Relaxed crystal structures

K4SnSe4 (Pnma), relaxed in r2SCAN+rVV10:
{"group": "Pnma", "cell": {"a": 14.339, "b": 10.194, "c": 8.367}, "sites": [["K", "4a", 0, 0, 0], ["K", "4c", 0.0791, 0.25, 0.4904], ["K", "8d", 0.2237, 0.5492, 0.3418], ["Sn", "4c", 0.3339, 0.25, 0.2397], ["Se", "4c", 0.17, 0.25, 0.1192], ["Se", "4c", 0.3244, 0.25, 0.5439], ["Se", "8d", 0.0826, 0.5475, 0.6469]]}

Li4SnSe4 (Pnma), relaxed in r2SCAN+rVV10:
{"group": "Pnma", "cell": {"a": 14.905, "b": 8.231, "c": 6.62}, "sites": [["Li", "4a", 0, 0, 0], ["Li", "4c", 0.4119, 0.25, 0.1203], ["Li", "8d", 0.1763, 0.0034, 0.1783], ["Sn", "4c", 0.0925, 0.25, 0.6415], ["Se", "4c", 0.0817, 0.25, 0.2606], ["Se", "4c", 0.4309, 0.25, 0.7292], ["Se", "8d", 0.1616, -0.0041, 0.7849]]}

Li4SiS4 (Pnma), relaxed in r2SCAN+rVV10:
{"group": "Pnma", "cell": {"a": 13.898, "b": 7.634, "c": 6.056}, "sites": [["Li", "4a", 0, 0, 0], ["Li", "4c", 0.4128, 0.25, 0.1302], ["Li", "8d", 0.1778, -0.0009, 0.1896], ["Si", "4c", 0.0874, 0.25, 0.6505], ["S", "4c", 0.0865, 0.25, 0.3004], ["S", "4c", 0.4409, 0.25, 0.7328], ["S", "8d", 0.1548, 0.0209, 0.7778]]}

Li2Cu2SiS4 (Pnma), relaxed in r2SCAN+rVV10:
{"group": "Pnma", "cell": {"a": 13.051, "b": 7.507, "c": 6.154}, "sites": [["Li", "4a", 0, 0, 0], ["Li", "4c", 0.4, 0.25, 0.1172], ["Cu", "8d", 0.1756, 0.0158, 0.1652], ["Si", "4c", 0.0912, 0.25, 0.6592], ["S", "4c", 0.0895, 0.25, 0.3118], ["S", "4c", 0.4339, 0.25, 0.7299], ["S", "8d", 0.1644, 0.0186, 0.7899]]}

LiCu3SiS4 (Pnma), relaxed in r2SCAN+rVV10:
{"group": "Pnma", "cell": {"a": 13.162, "b": 7.262, "c": 6.109}, "sites": [["Li", "4a", 0, 0, 0], ["Cu", "4c", 0.4104, 0.25, 0.1313], ["Cu", "8d", 0.1783, 0.0119, 0.1468], ["Si", "4c", 0.0883, 0.25, 0.6444], ["S", "4c", 0.0905, 0.25, 0.2947], ["S", "4c", 0.4316, 0.25, 0.7471], ["S", "8d", 0.1627, 0.009, 0.7721]]}

Li4SiTe2S2 (Pnma), relaxed in r2SCAN:
{"group": "Pnma", "cell": {"a": 15.589, "b": 8.257, "c": 6.31}, "sites": [["Li", "4a", 0, 0, 0], ["Li", "4c", 0.4323, 0.25, 0.1178], ["Li", "8d", 0.157, -0.0106, 0.2777], ["Si", "4c", 0.0844, 0.25, 0.6384], ["S", "4c", 0.0825, 0.25, 0.3], ["S", "4c", 0.4556, 0.25, 0.7352], ["Te", "8d", 0.1597, 0.003, 0.7726]]}

Li3MgAlTe2Se2 (Pnma), relaxed in r2SCAN+rVV10:
{"group": "Pnma", "cell": {"a": 15.566, "b": 8.442, "c": 6.583}, "sites": [["Mg", "4a", 0, 0, 0], ["Li", "4c", 0.4264, 0.25, 0.1175], ["Li", "8d", 0.1664, -0.011, 0.3199], ["Al", "4c", 0.0845, 0.25, 0.6207], ["Se", "4c", 0.0793, 0.25, 0.2553], ["Se", "4c", 0.4409, 0.25, 0.7315], ["Te", "8d", 0.1581, -0.0007, 0.761]]}

Li3MgAlTe2S2 (Pnma), relaxed in r2SCAN:
{"group": "Pnma", "cell": {"a": 15.814, "b": 8.239, "c": 6.304}, "sites": [["Mg", "4a", 0, 0, 0], ["Li", "4c", 0.4287, 0.25, 0.1085], ["Li", "8d", 0.1627, -0.0032, 0.2822], ["Al", "4c", 0.0832, 0.25, 0.622], ["S", "4c", 0.0726, 0.25, 0.2637], ["S", "4c", 0.4503, 0.25, 0.73], ["Te", "8d", 0.159, -0.004, 0.7645]]}

Li3MgAlTe2Se2 (P21/c), relaxed in r2SCAN+rVV10:
{"group": "P2_1/c", "cell": {"a": 8.261, "b": 6.446, "c": 15.893, "beta": 104.88}, "sites": [["Mg", "2a", 0, 0, 0], ["Mg", "2b", 0.5, 0, 0], ["Se", "4e", 0.2838, 0.2523, 0.0718], ["Se", "4e", 0.7812, 0.2283, 0.0567], ["Al", "4e", 0.2902, 0.6204, 0.087], ["Li", "4e", 0.7948, 0.6102, 0.0834], ["Te", "4e", 0.0892, 0.7619, 0.1752], ["Te", "4e", 0.581, 0.7683, 0.1676], ["Li", "4e", 0.1119, 0.2096, 0.1913], ["Li", "4e", 0.5856, 0.2576, 0.1912]]}

Li3CuSiS4 (Pnma), relaxed in r2SCAN:
{"group": "Pnma", "cell": {"a": 14.041, "b": 7.384, "c": 6.063}, "sites": [["Li", "4a", 0, 0, 0], ["Cu", "4c", 0.4106, 0.25, 0.1311], ["Li", "8d", 0.1792, -0.0019, 0.1801], ["Si", "4c", 0.0851, 0.25, 0.6382], ["S", "4c", 0.0839, 0.25, 0.2888], ["S", "4c", 0.4406, 0.25, 0.7445], ["S", "8d", 0.1535, 0.0128, 0.7661]]}

Li4SiTeS3 (Pnma), relaxed in r2SCAN:
{"group": "Pnma", "cell": {"a": 13.931, "b": 7.963, "c": 6.544}, "sites": [["Li", "4a", 0, 0, 0], ["Li", "4c", 0.4011, 0.25, 0.1126], ["Li", "8d", 0.187, -0.0261, 0.1539], ["Si", "4c", 0.0847, 0.25, 0.6751], ["Te", "4c", 0.0971, 0.25, 0.2956], ["S", "4c", 0.4369, 0.25, 0.7287], ["S", "8d", 0.1522, 0.0264, 0.7849]]}

Li3MgAlTe4 (Pnma), relaxed in r2SCAN:
{"group": "Pnma", "cell": {"a": 15.678, "b": 8.959, "c": 7.06}, "sites": [["Mg", "4a", 0, 0, 0], ["Li", "4c", 0.4216, 0.25, 0.1304], ["Li", "8d", 0.1773, -0.0113, 0.3591], ["Al", "4c", 0.0829, 0.25, 0.6223], ["Te", "4c", 0.0892, 0.25, 0.2488], ["Te", "4c", 0.4271, 0.25, 0.7295], ["Te", "8d", 0.1525, 0.0083, 0.7576]]}

Li3CaAlTe2Se2 (Pnma), relaxed in r2SCAN+rVV10:
{"group": "Pnma", "cell": {"a": 15.616, "b": 8.57, "c": 6.943}, "sites": [["Ca", "4a", 0, 0, 0], ["Li", "4c", 0.4232, 0.25, 0.1191], ["Li", "8d", 0.1665, -0.0116, 0.3369], ["Al", "4c", 0.0844, 0.25, 0.6142], ["Se", "4c", 0.0795, 0.25, 0.2647], ["Se", "4c", 0.4386, 0.25, 0.753], ["Te", "8d", 0.1629, 0.004, 0.7405]]}
